Relaxed surfaces of PtSnS (Pca21)

Miller indices refer to the conventional cell with roughly a = 6.1 Å, b = 6.2 Å, c = 6.1 Å. A slab's termination, or an adsorbate's site, needn't be the most stable one. Unless it was free, the lattice is the bulk crystal's, which may come from another functional.

A (010) slab (8 Pt, 8 S and 8 Sn atoms), relaxed in r2SCAN+rVV10:
24
Lattice="6.1197 0 0 0 6.1419 0 0 0 25.0096" pbc="T T F"
S 5.249 0.786 7.182
S 2.189 2.285 7.182
Pt 3.06 0.153 7.906
Pt 0 2.918 7.906
Sn 3.734 3.802 8.485
Sn 0.675 5.411 8.485
Sn 3.849 0.745 10.304
Sn 0.789 2.326 10.304
Pt 3.128 3.159 11.015
Pt 0.068 6.054 11.015
S 5.422 3.818 11.668
S 2.362 5.395 11.668
S 5.422 0.747 13.342
S 2.362 2.324 13.342
Pt 3.128 0.088 13.994
Pt 0.068 2.983 13.994
Sn 3.849 3.816 14.706
Sn 0.789 5.397 14.706
Sn 3.734 0.731 16.525
Sn 0.675 2.34 16.525
Pt 3.06 3.224 17.103
Pt 0 5.989 17.103
S 5.249 3.857 17.828
S 2.189 5.356 17.828
